Relaxed structures from a DFT study of an N vacancy near the interface of Si3N4 on Si(001)

They can include metastable forms and reference structures, such as a clean host or a free molecule. Learned potentials proposed many of the starting structures, and made any amorphous part.

A periodic cell (H18N71Si163, charge +1), relaxed in HSE06:
252
Lattice="11.5491 0 0 0 11.5491 0 0.5542 0.4135 28.1478" pbc="T T T"
N 6.872 3.534 0.041
N 11.413 5.018 0.088
Si 6.555 8.938 0.069
N 6.553 10.618 0.187
H 0.106 5.986 0.257
N 4.047 3.925 0.465
N 4.137 0.197 0.642
Si 9.719 0.443 0.84
Si 9.931 4.555 0.975
Si 9.71 8.461 0.977
Si 2.486 3.461 1.152
Si 5.647 3.792 1.223
Si 2.518 11.512 1.277
Si 2.814 7.72 1.359
Si 5.634 11.396 1.471
Si 5.205 7.819 1.575
Si 9.971 2.37 2.228
Si 2.128 5.654 2.354
Si 9.773 6.382 2.377
Si 5.886 5.794 2.523
Si 9.628 10.191 2.5
Si 5.993 1.913 2.593
Si 2.153 9.627 2.607
Si 2.261 1.812 2.721
Si 5.713 9.655 2.968
Si 8.04 2.157 3.733
Si 0.185 6.049 3.707
Si 0.197 2.153 3.803
Si 7.878 6.042 3.778
Si 0.092 9.873 3.788
Si 3.966 5.763 3.896
Si 7.826 9.839 3.973
Si 4.145 1.928 4.066
Si 3.831 9.728 4.245
Si 0.181 4.11 5.122
Si 7.932 4.073 5.124
Si 0.163 0.223 5.2
Si 7.897 0.268 5.234
Si 0.166 7.916 5.151
Si 4.047 3.922 5.311
Si 3.947 7.688 5.326
Si 7.857 7.875 5.25
Si 4.006 0.121 5.504
Si 9.828 4.056 6.525
Si 9.811 0.177 6.608
Si 2.064 4.029 6.567
Si 6.023 4.028 6.564
Si 2.022 7.839 6.617
Si 5.931 7.833 6.601
Si 9.811 7.85 6.561
Si 2.012 0.203 6.691
Si 6.016 0.185 6.69
Si 9.814 2.148 7.921
Si 9.815 5.944 7.943
Si 5.98 2.146 7.983
Si 2.04 2.153 7.987
Si 2.058 5.928 7.96
Si 5.971 5.928 7.96
Si 2.072 9.765 7.969
Si 5.975 9.752 7.972
Si 9.81 9.763 7.951
Si 4.01 2.154 9.293
Si 7.912 2.151 9.317
Si 11.69 2.15 9.349
Si 7.889 5.947 9.312
Si 11.719 5.93 9.333
Si 4.011 5.956 9.282
Si 7.888 9.736 9.336
Si 11.724 9.742 9.343
Si 4.022 9.773 9.3
Si 4.02 0.183 10.589
Si 7.896 0.181 10.595
Si 11.725 0.171 10.614
Si 4.002 4.072 10.676
Si 7.885 4.067 10.712
Si 11.724 4.063 10.735
Si 4.019 7.846 10.691
Si 7.877 7.819 10.736
Si 11.741 7.816 10.734
Si 2.108 0.201 11.949
Si 5.954 0.22 11.912
Si 9.808 11.668 11.949
Si 5.917 4.088 12.035
Si 2.116 4.083 12.09
Si 9.808 4.08 12.078
Si 2.127 7.832 12.115
Si 5.92 7.83 12.091
Si 9.813 7.783 12.087
Si 9.829 2.061 13.233
Si 2.151 2.103 13.338
Si 5.889 2.126 13.296
Si 9.813 9.753 13.331
Si 2.082 9.855 13.326
Si 5.983 9.869 13.268
Si 5.886 5.917 13.548
Si 2.146 5.934 13.594
Si 9.818 5.928 13.575
Si 7.879 2.027 14.481
Si 11.735 2.028 14.58
Si 7.883 9.722 14.646
Si 4.055 10.023 14.568
Si 11.714 9.782 14.704
Si 4.03 2.188 14.769
Si 7.827 5.867 14.889
Si 11.769 5.932 14.98
Si 4.031 5.925 15.104
Si 7.899 11.717 15.851
Si 7.917 3.76 16.011
Si 4.11 8.221 15.972
Si 11.657 11.732 16.007
Si 4.025 0.287 16.12
Si 11.725 3.794 16.085
Si 7.771 7.872 16.14
Si 11.831 7.987 16.241
Si 4.004 3.801 16.542
H 9.609 9.812 17.146
Si 9.696 0.682 17.258
Si 9.807 3.155 17.27
Si 9.735 8.319 17.306
Si 6.09 11.706 17.296
Si 5.904 8.558 17.445
Si 2.338 8.698 17.385
Si 1.997 11.796 17.397
Si 6.229 3.235 17.541
Si 1.808 3.307 17.721
N 6.125 10.167 18.125
N 6.433 1.56 18.336
N 2.099 10.258 18.263
N 1.629 1.644 18.488
N 2.752 7.469 18.552
N 5.629 7.47 18.771
H 6.875 10.127 18.823
N 9.803 4.005 18.866
N 6.681 4.359 18.858
N 1.322 4.519 18.935
H 11.575 7.22 18.91
H 6.442 6.95 19.075
N 3.984 5.156 19.361
Si 4.161 6.882 19.398
N 11.126 9.882 19.449
Si 9.928 11.152 19.373
Si 1.349 7.36 19.549
Si 8.23 4.122 19.644
Si 9.809 8.719 19.619
Si 11.322 4.249 19.759
Si 1.236 10.144 19.785
Si 0.759 1.371 20.032
Si 5.343 4.334 20.002
Si 6.491 1.739 20.06
N 8.745 10.09 20.117
N 10.656 0.868 20.21
Si 2.46 4.912 20.223
N 4.995 2.678 20.275
H 10.043 1.655 20.381
N 7.784 2.691 20.608
N 1.652 8.745 20.576
N 0.483 2.922 20.66
N 1.738 6.335 20.814
N 1.573 11.537 20.805
H 3.963 10.168 20.914
N 9.288 7.793 21.009
H 6.128 8.812 21.049
N 8.382 5.091 21.076
N 4.16 7.144 21.189
N 10.939 5.068 21.272
N 5.905 0.631 21.362
Si 4.546 1.641 21.453
Si 2.581 7.698 21.545
N 5.748 4.974 21.554
H 6.572 5.566 21.556
Si 8.359 9.264 21.617
N 3.099 4.331 21.745
Si 9.599 6.179 21.695
N 6.625 9.337 21.768
N 3.984 10.466 21.887
Si 11.241 3.49 22.049
Si 8.29 3.63 21.988
Si 4.31 5.648 22.165
Si 2.572 11.416 22.246
N 3.143 1.551 22.321
Si 5.682 10.666 22.324
N 9.758 2.795 22.382
H 11.628 8.71 22.49
Si 2.518 3.125 22.829
H 10.962 11.593 22.835
N 11.319 7.94 23.07
N 2.418 8.075 23.128
N 0.838 3.053 23.22
N 8.965 9.575 23.247
N 9.28 6.439 23.42
N 7.954 3.841 23.693
Si 9.822 8.107 23.837
N 2.038 10.834 23.809
N 10.83 11.576 23.844
N 8.127 1.012 23.924
Si 9.068 2.446 23.912
N 4.266 5.899 23.871
Si 1.125 7.392 23.952
N 5.954 10.97 24.029
N 1.428 5.748 24.087
H 4.455 7.977 24.217
Si 9.163 11.127 24.22
N 3.214 3.453 24.324
Si 2.646 9.243 24.336
H 0.676 5.236 24.542
Si 8.389 5.355 24.484
Si 6.473 1.027 24.583
Si 2.9 5.139 24.729
N 4.301 8.869 24.675
Si 11.972 2.745 24.842
Si 0.749 11.555 24.795
N 7.044 6.323 24.884
Si 5.514 5.632 25.012
N 10.265 2.553 25.054
Si 4.583 2.706 25.118
N 1.396 8.421 25.336
Si 5.54 9.823 25.304
N 1.288 1.491 25.537
N 10.087 8.417 25.556
N 5.279 4.126 25.784
N 11.953 4.089 25.897
N 8.776 10.851 25.884
N 9.111 4.906 26.007
N 11.881 10.712 26.161
N 6.563 0.995 26.317
Si 10.306 3.75 26.25
N 6.968 8.857 26.28
Si 11.65 9.036 26.271
N 3.927 1.709 26.365
Si 6.754 7.091 26.442
Si 8.803 9.233 26.365
N 2.844 5.274 26.461
N 5.184 6.505 26.547
N 4.731 10.566 26.572
Si 2.298 1.707 26.965
H 4.041 9.996 27.039
Si 5.02 0.608 27.092
Si 4.465 5.035 27.068
Si 8 11.924 27.109
Si 1.429 4.561 27.159
H 10.239 3.243 27.621
Si 8.578 5.096 27.683
N 7.773 6.591 27.686
Si 11.989 11.066 27.847
N 9.047 1.317 27.942
N 2.056 3.173 27.95
N 11.594 9.242 28.031
N 2.025 11.876 28.015
H 7.775 2.984 28.144
H 8.366 7.319 28.072
H 2.993 8.322 28.076
N 8.835 8.993 28.067

A periodic cell (H18N71Si163, net moment 1 μB), relaxed in HSE06:
252
Lattice="11.5491 0 0 0 11.5491 0 0.5542 0.4135 28.1478" pbc="T T T"
H 7.235 2.56 0.001
N 6.887 3.524 0.049
N 11.426 5.015 0.099
Si 6.564 8.925 0.058
N 6.578 10.602 0.209
H 0.107 5.988 0.252
N 4.057 3.918 0.466
N 4.149 0.191 0.653
Si 9.735 0.438 0.838
Si 9.937 4.553 0.973
Si 9.722 8.458 0.969
Si 2.497 3.452 1.149
Si 5.655 3.782 1.222
Si 2.528 11.505 1.278
Si 2.825 7.71 1.363
Si 5.646 11.382 1.476
Si 5.217 7.812 1.575
Si 9.981 2.364 2.227
Si 2.137 5.644 2.355
Si 9.784 6.379 2.377
Si 5.894 5.787 2.523
Si 9.641 10.183 2.499
Si 6.002 1.903 2.594
Si 2.163 9.619 2.608
Si 2.271 1.806 2.722
Si 5.72 9.643 2.974
Si 8.049 2.15 3.733
Si 0.194 6.041 3.708
Si 0.206 2.147 3.804
Si 7.887 6.036 3.777
Si 0.101 9.863 3.789
Si 3.974 5.755 3.898
Si 7.837 9.831 3.972
Si 4.154 1.921 4.068
Si 3.838 9.719 4.249
Si 0.188 4.102 5.124
Si 7.94 4.067 5.124
Si 0.171 0.214 5.201
Si 7.905 0.259 5.234
Si 0.175 7.907 5.155
Si 4.054 3.915 5.313
Si 3.954 7.679 5.33
Si 7.865 7.867 5.252
Si 4.013 0.114 5.507
Si 9.835 4.049 6.527
Si 9.818 0.169 6.609
Si 2.071 4.021 6.571
Si 6.03 4.021 6.566
Si 2.028 7.83 6.622
Si 5.939 7.825 6.604
Si 9.818 7.841 6.564
Si 2.018 0.194 6.694
Si 6.023 0.177 6.691
Si 9.82 2.14 7.923
Si 9.82 5.936 7.947
Si 2.046 2.144 7.991
Si 5.986 2.138 7.985
Si 2.063 5.919 7.966
Si 5.977 5.92 7.964
Si 5.982 9.744 7.976
Si 2.078 9.756 7.973
Si 9.815 9.755 7.954
Si 4.016 2.146 9.297
Si 7.918 2.142 9.321
Si 4.017 5.947 9.287
Si 7.894 5.939 9.317
Si 11.723 5.92 9.338
Si 7.893 9.728 9.34
Si 11.728 9.733 9.348
Si 4.028 9.764 9.304
Si 11.694 2.142 9.352
Si 4.025 0.175 10.593
Si 7.9 0.173 10.6
Si 11.728 0.163 10.618
Si 4.006 4.063 10.681
Si 7.889 4.058 10.717
Si 11.727 4.053 10.741
Si 4.023 7.837 10.696
Si 7.881 7.81 10.74
Si 11.743 7.807 10.74
Si 5.958 0.212 11.918
Si 2.111 0.195 11.953
Si 5.922 4.078 12.042
Si 9.812 11.66 11.955
Si 2.119 4.074 12.096
Si 9.81 4.069 12.084
Si 2.13 7.822 12.12
Si 5.924 7.82 12.097
Si 9.815 7.773 12.094
Si 9.83 2.051 13.244
Si 2.155 2.095 13.345
Si 5.891 2.117 13.304
Si 9.814 9.745 13.336
Si 2.081 9.848 13.327
Si 5.984 9.86 13.273
Si 2.15 5.925 13.601
Si 5.888 5.907 13.556
Si 9.819 5.916 13.582
Si 7.88 2.013 14.493
Si 11.738 2.021 14.587
Si 4.053 10.017 14.568
Si 7.884 9.714 14.653
Si 11.714 9.774 14.709
Si 4.033 2.183 14.78
Si 7.829 5.849 14.9
Si 11.77 5.923 14.986
Si 4.033 5.915 15.113
Si 7.892 11.704 15.867
Si 7.908 3.741 16.027
Si 4.113 8.216 15.969
Si 11.656 11.724 16.011
Si 4.024 0.277 16.122
Si 11.73 3.787 16.093
Si 7.78 7.86 16.141
Si 11.836 7.98 16.247
Si 4.009 3.793 16.56
H 9.612 9.801 17.135
Si 9.695 0.674 17.265
Si 9.81 3.147 17.277
Si 9.741 8.311 17.316
Si 6.08 11.694 17.317
Si 5.909 8.538 17.443
Si 2.346 8.691 17.391
Si 1.997 11.79 17.401
Si 6.224 3.213 17.57
Si 1.814 3.302 17.732
N 6.113 10.143 18.13
N 6.413 1.542 18.35
N 2.099 10.25 18.257
N 1.623 1.641 18.477
N 2.759 7.46 18.55
N 5.641 7.416 18.737
N 9.81 3.995 18.866
N 6.686 4.364 18.852
N 1.331 4.512 18.942
H 6.402 6.763 18.884
H 11.585 7.202 18.904
H 6.834 10.105 18.857
N 3.994 5.14 19.369
Si 4.17 6.862 19.397
N 11.132 9.877 19.445
Si 9.935 11.148 19.383
Si 1.357 7.346 19.55
Si 8.227 4.097 19.646
Si 9.814 8.718 19.631
Si 11.329 4.24 19.765
Si 1.245 10.144 19.792
Si 0.779 1.365 20.04
Si 5.354 4.306 20.027
Si 6.424 1.709 20.097
N 8.754 10.087 20.123
N 10.669 0.868 20.203
Si 2.475 4.898 20.239
N 5 2.677 20.326
H 10.052 1.651 20.381
N 7.778 2.67 20.593
N 1.647 8.736 20.568
N 0.49 2.916 20.663
N 1.753 6.33 20.816
N 1.586 11.534 20.797
H 4.007 10.217 20.899
N 9.289 7.787 21.014
N 8.392 5.073 21.072
H 6.098 8.76 21.147
N 4.171 7.15 21.181
N 10.946 5.062 21.274
N 5.944 0.665 21.442
H 6.566 5.639 21.527
Si 2.596 7.708 21.538
N 5.768 5.017 21.55
Si 8.35 9.265 21.621
Si 9.597 6.164 21.691
N 3.106 4.339 21.772
N 6.627 9.351 21.785
Si 4.795 1.963 21.874
N 3.997 10.423 21.896
Si 8.276 3.607 21.979
Si 11.243 3.481 22.054
Si 4.317 5.65 22.168
Si 2.642 11.466 22.218
N 3.172 1.561 22.333
Si 5.685 10.709 22.311
N 9.758 2.785 22.382
H 11.637 8.7 22.475
Si 2.534 3.093 22.84
H 10.97 11.588 22.839
N 11.328 7.939 23.068
N 2.428 8.069 23.123
N 0.841 3.054 23.225
N 8.975 9.576 23.25
N 9.285 6.436 23.418
N 7.962 3.838 23.695
Si 9.83 8.106 23.828
N 2.058 10.845 23.79
N 10.84 11.576 23.848
Si 9.074 2.446 23.914
N 4.27 5.899 23.877
Si 1.136 7.395 23.949
N 8.134 1.014 23.956
N 5.947 10.981 24.045
N 1.43 5.753 24.099
H 4.457 7.979 24.228
Si 9.171 11.129 24.227
Si 2.654 9.26 24.308
N 3.198 3.452 24.355
H 0.674 5.239 24.541
Si 8.394 5.351 24.477
Si 6.472 1.03 24.602
Si 2.902 5.136 24.732
N 4.299 8.869 24.687
Si 11.983 2.746 24.844
Si 0.774 11.552 24.78
N 7.05 6.319 24.887
Si 5.519 5.626 25.01
N 10.274 2.555 25.055
Si 4.591 2.696 25.109
N 1.407 8.429 25.326
Si 5.533 9.835 25.3
N 1.292 1.489 25.547
N 10.098 8.41 25.553
N 5.286 4.121 25.785
N 11.959 4.086 25.908
N 8.795 10.844 25.898
N 9.117 4.906 26.008
Si 10.312 3.749 26.248
N 11.898 10.713 26.154
N 6.576 0.98 26.343
N 6.98 8.851 26.291
Si 11.662 9.038 26.257
N 3.936 1.708 26.377
Si 6.762 7.084 26.442
Si 8.817 9.223 26.363
N 2.85 5.278 26.471
N 5.193 6.499 26.554
N 4.749 10.556 26.598
Si 2.307 1.706 26.963
H 4.031 9.998 27.035
Si 5.027 0.605 27.099
Si 4.472 5.028 27.065
Si 8.012 11.911 27.12
Si 1.439 4.56 27.162
H 10.234 3.245 27.621
Si 8.585 5.09 27.68
N 7.774 6.581 27.695
Si 12.001 11.062 27.837
N 9.053 1.312 27.956
N 2.062 3.171 27.957
N 11.603 9.241 28.024
N 2.035 11.873 28.02
H 8.376 7.309 28.068
H 2.999 8.311 28.081
N 8.847 8.977 28.068

A periodic cell (H18N71Si163, charge -1), relaxed in HSE06:
252
Lattice="11.5491 0 0 0 11.5491 0 0.5542 0.4135 28.1478" pbc="T T T"
H 7.246 2.55 0.001
N 6.897 3.514 0.053
N 11.435 5.016 0.107
Si 6.572 8.91 0.052
H 0.094 5.998 0.233
N 6.61 10.581 0.249
N 4.063 3.911 0.461
N 4.156 0.18 0.67
Si 9.748 0.433 0.842
Si 9.942 4.55 0.969
Si 9.73 8.454 0.964
Si 2.503 3.447 1.143
Si 5.658 3.772 1.215
Si 2.533 11.499 1.28
Si 2.83 7.703 1.366
Si 5.651 11.365 1.485
Si 5.221 7.805 1.574
Si 9.988 2.362 2.227
Si 2.139 5.636 2.354
Si 9.789 6.374 2.378
Si 5.894 5.777 2.52
Si 9.644 10.175 2.502
Si 6.005 1.894 2.592
Si 2.164 9.613 2.611
Si 2.276 1.804 2.721
Si 5.718 9.628 2.983
Si 8.052 2.145 3.731
Si 0.197 6.034 3.71
Si 0.211 2.143 3.804
Si 7.888 6.03 3.775
Si 0.102 9.854 3.792
Si 3.976 5.748 3.898
Si 7.837 9.822 3.974
Si 4.158 1.915 4.068
Si 3.836 9.71 4.255
Si 0.19 4.097 5.127
Si 7.94 4.062 5.123
Si 0.172 0.209 5.201
Si 7.905 0.254 5.233
Si 0.176 7.899 5.158
Si 4.055 3.909 5.315
Si 3.952 7.671 5.335
Si 7.865 7.86 5.254
Si 4.012 0.109 5.508
Si 9.834 4.044 6.527
Si 9.818 0.165 6.609
Si 2.071 4.016 6.573
Si 6.03 4.016 6.567
Si 2.027 7.823 6.627
Si 5.938 7.82 6.606
Si 9.818 7.835 6.566
Si 2.018 0.19 6.696
Si 6.023 0.172 6.692
Si 9.817 2.136 7.923
Si 9.818 5.931 7.949
Si 2.044 2.14 7.993
Si 5.984 2.134 7.986
Si 2.061 5.913 7.97
Si 5.974 5.915 7.966
Si 5.979 9.74 7.977
Si 2.076 9.752 7.975
Si 9.813 9.751 7.955
Si 4.013 2.142 9.3
Si 7.915 2.139 9.322
Si 4.015 5.943 9.291
Si 7.891 5.935 9.319
Si 11.719 5.915 9.341
Si 7.891 9.725 9.342
Si 11.726 9.73 9.349
Si 4.025 9.761 9.307
Si 11.691 2.139 9.353
Si 4.021 0.171 10.596
Si 7.896 0.17 10.602
Si 11.724 0.16 10.619
Si 11.723 4.049 10.744
Si 4.002 4.059 10.685
Si 7.884 4.055 10.72
Si 4.019 7.834 10.699
Si 7.877 7.807 10.742
Si 11.739 7.803 10.74
Si 5.954 0.211 11.921
Si 2.106 0.194 11.955
Si 5.917 4.076 12.046
Si 9.808 11.658 11.956
Si 2.114 4.071 12.1
Si 9.805 4.065 12.087
Si 2.124 7.82 12.122
Si 5.92 7.817 12.1
Si 9.81 7.77 12.095
Si 9.823 2.048 13.247
Si 2.149 2.092 13.35
Si 5.884 2.115 13.309
Si 9.809 9.742 13.337
Si 2.072 9.846 13.327
Si 5.978 9.859 13.275
Si 2.143 5.924 13.604
Si 5.882 5.905 13.56
Si 9.813 5.914 13.584
Si 7.873 2.01 14.497
Si 11.731 2.021 14.591
Si 4.044 10.018 14.566
Si 7.879 9.712 14.654
Si 11.706 9.774 14.712
Si 4.026 2.188 14.786
Si 7.824 5.844 14.902
Si 11.763 5.922 14.99
Si 4.025 5.913 15.117
Si 7.881 11.7 15.871
Si 7.895 3.736 16.032
Si 4.105 8.217 15.966
Si 11.642 11.724 16.015
Si 4.014 0.276 16.121
Si 11.723 3.786 16.098
Si 7.778 7.857 16.14
Si 11.826 7.98 16.25
Si 4.003 3.797 16.573
H 9.6 9.798 17.13
Si 9.681 0.673 17.273
Si 9.801 3.15 17.282
Si 9.732 8.311 17.327
Si 6.068 11.694 17.321
Si 5.902 8.533 17.44
Si 2.34 8.694 17.391
Si 1.986 11.792 17.401
Si 6.215 3.209 17.581
Si 1.807 3.304 17.74
N 6.096 10.136 18.125
N 2.086 10.251 18.25
N 6.4 1.543 18.338
N 1.611 1.643 18.469
N 2.752 7.462 18.543
N 5.635 7.395 18.714
N 6.682 4.373 18.84
H 6.367 6.698 18.808
N 9.804 4 18.862
N 1.322 4.512 18.944
H 11.581 7.204 18.896
H 6.777 10.101 18.889
N 3.983 5.136 19.358
Si 4.164 6.855 19.394
N 11.123 9.877 19.441
Si 9.922 11.146 19.395
Si 1.35 7.349 19.547
Si 8.215 4.089 19.649
Si 9.805 8.718 19.645
Si 11.32 4.238 19.769
Si 1.237 10.151 19.795
Si 0.776 1.363 20.044
Si 5.346 4.292 20.026
Si 6.383 1.693 20.104
N 8.747 10.083 20.135
N 10.662 0.869 20.199
Si 2.473 4.899 20.244
N 4.995 2.677 20.346
H 10.044 1.647 20.395
N 7.769 2.661 20.574
N 1.637 8.738 20.561
N 0.478 2.913 20.66
N 1.747 6.336 20.811
N 1.585 11.537 20.79
H 4.011 10.22 20.902
N 9.282 7.782 21.022
N 8.388 5.061 21.075
N 4.165 7.162 21.17
N 10.942 5.059 21.277
H 6.061 8.696 21.255
N 5.979 0.638 21.41
N 5.773 5.068 21.511
H 6.551 5.71 21.464
Si 2.593 7.716 21.531
Si 8.332 9.26 21.634
Si 9.588 6.152 21.692
N 3.099 4.359 21.779
N 6.617 9.337 21.816
N 3.995 10.417 21.901
Si 4.937 2.094 22.042
Si 8.242 3.588 21.978
Si 11.236 3.471 22.058
Si 4.318 5.651 22.161
Si 2.672 11.506 22.209
N 3.203 1.57 22.326
Si 5.687 10.738 22.293
N 9.745 2.776 22.379
H 11.646 8.706 22.478
Si 2.562 3.073 22.835
H 10.962 11.587 22.85
N 11.336 7.947 23.071
N 2.431 8.074 23.117
N 0.851 3.055 23.218
N 8.975 9.581 23.259
N 9.291 6.44 23.42
N 7.973 3.847 23.705
Si 9.836 8.111 23.825
N 2.058 10.857 23.784
Si 9.073 2.451 23.919
N 4.274 5.898 23.872
Si 1.145 7.397 23.948
N 10.833 11.579 23.859
N 8.125 1.028 23.996
N 5.932 11.014 24.047
N 1.439 5.757 24.102
H 4.458 7.992 24.233
Si 9.162 11.141 24.241
Si 2.655 9.277 24.291
N 3.184 3.438 24.375
H 0.676 5.242 24.528
Si 8.4 5.355 24.476
Si 6.446 1.065 24.64
Si 2.908 5.12 24.727
N 4.295 8.882 24.691
Si 12 2.754 24.837
Si 0.778 11.557 24.777
N 7.056 6.323 24.888
N 10.287 2.566 25.049
Si 5.524 5.621 24.999
Si 4.622 2.672 25.08
N 1.415 8.436 25.322
Si 5.522 9.864 25.288
N 1.287 1.491 25.559
N 10.107 8.405 25.554
N 5.29 4.118 25.771
N 11.966 4.093 25.91
N 8.81 10.838 25.917
N 9.126 4.913 26.012
Si 10.322 3.753 26.242
Si 11.67 9.039 26.25
N 11.905 10.714 26.155
N 6.99 8.847 26.303
N 6.589 0.952 26.386
N 3.94 1.717 26.397
Si 6.762 7.08 26.44
Si 8.825 9.215 26.364
N 2.856 5.276 26.473
N 5.197 6.493 26.553
N 4.759 10.552 26.619
Si 2.314 1.709 26.962
Si 4.48 5.016 27.05
H 4.012 10.002 27.016
Si 5.025 0.609 27.108
Si 8.021 11.895 27.142
Si 1.446 4.563 27.16
H 10.241 3.252 27.618
Si 8.587 5.086 27.677
N 7.766 6.572 27.703
Si 12.011 11.059 27.834
N 9.06 1.307 27.975
N 2.057 3.173 27.967
N 11.612 9.239 28.024
N 2.039 11.874 28.028
H 8.38 7.299 28.061
H 2.999 8.302 28.087
N 8.857 8.957 28.069
